Relaxed point defects in Pd2Si (P-62m)

Each is one defect in a periodic cell, named by the atoms that it adds and removes. Nearby atoms may have rearranged, and its site needn't be the most stable one. Unless it was free, the lattice is the bulk crystal's, which may come from another functional.

One interstitial C atom (CPd54Si27), relaxed in r2SCAN with the lattice free:
82
Lattice="0 0 -10.5391 0 -11.2271 0 -9.7229 5.6135 0" pbc="T T T"
Pd -2.359 -4.167 -8.854
Pd -5.655 -1.47 -8.854
Pd -1.671 0.036 -8.854
Si -6.469 -7.48 -8.764
Pd -4.925 -5.677 -8.799
Pd -5.68 1.507 -8.799
Pd -8.804 4.183 -8.799
Si -3.25 -9.346 -8.735
Pd -2.37 -7.113 -8.737
Pd -8.837 -4.114 -8.737
Si -6.464 -3.76 -8.735
Si -9.71 -1.867 -8.725
Si -3.228 -1.867 -8.688
Pd -8.201 0.013 -8.737
Si -9.695 1.891 -8.735
Pd -4.509 -3.402 -7.118
Pd -1.259 -2.208 -7.118
Pd -3.918 0.01 -7.118
Pd -1.265 -9.028 -7.008
Pd -4.516 -7.829 -7.012
Pd -7.144 -5.614 -7.012
Si -3.229 -5.591 -7.038
Pd -0.689 -5.6 -7.008
Pd -7.732 -2.199 -7.008
Si -6.453 -0.005 -7.038
Si -0.003 -0.005 -7.038
Pd -7.748 2.229 -7.012
Si -3.221 -9.354 -5.286
Si -6.469 -7.48 -5.286
Pd -2.378 -7.083 -5.286
Pd -4.925 -5.576 -5.286
Pd -8.859 -4.136 -5.286
Pd -2.386 -4.086 -5.286
Si -6.47 -3.731 -5.286
Si -9.71 -1.867 -5.286
Si -3.228 -1.867 -5.286
Pd -5.571 -1.486 -5.286
Pd -8.171 0.005 -5.286
Pd -1.728 -0.028 -5.286
Pd -5.592 1.457 -5.286
Si -9.716 1.871 -5.286
Pd -8.891 4.132 -5.286
Pd -1.265 -9.028 -3.564
Pd -4.516 -7.829 -3.56
Pd -7.144 -5.614 -3.56
Pd -0.689 -5.6 -3.564
Pd -7.732 -2.199 -3.564
Pd -7.748 2.229 -3.56
Si -3.229 -5.591 -3.534
Pd -4.509 -3.402 -3.454
Pd -1.259 -2.208 -3.454
Si -6.453 -0.005 -3.534
Pd -3.918 0.01 -3.454
Si -0.003 -0.005 -3.534
Si -3.228 -1.867 -1.885
Si -3.25 -9.346 -1.838
Si -6.469 -7.48 -1.809
Pd -2.37 -7.113 -1.836
Pd -4.925 -5.677 -1.774
Pd -8.837 -4.114 -1.836
Si -6.464 -3.76 -1.838
Si -9.71 -1.867 -1.848
Pd -8.201 0.013 -1.836
Pd -5.68 1.507 -1.774
Si -9.695 1.891 -1.838
Pd -8.804 4.183 -1.774
Pd -2.359 -4.167 -1.718
Pd -5.655 -1.47 -1.718
Pd -1.671 0.036 -1.718
Pd -1.132 -8.914 -0.017
Pd -4.392 -7.928 -0.017
Pd -0.657 -5.772 -0.017
Si -3.206 -5.732 -0.017
Si -9.615 -5.529 -0.017
Pd -7.121 -5.457 -0.017
Pd -4.681 -3.519 -0.017
Pd -1.072 -2.299 -0.017
Pd -7.896 -2.141 -0.017
C -3.228 -1.867 -0.017
Si -6.587 0.047 -0.017
Pd -3.933 0.217 -0.017
Pd -7.896 2.171 -0.017
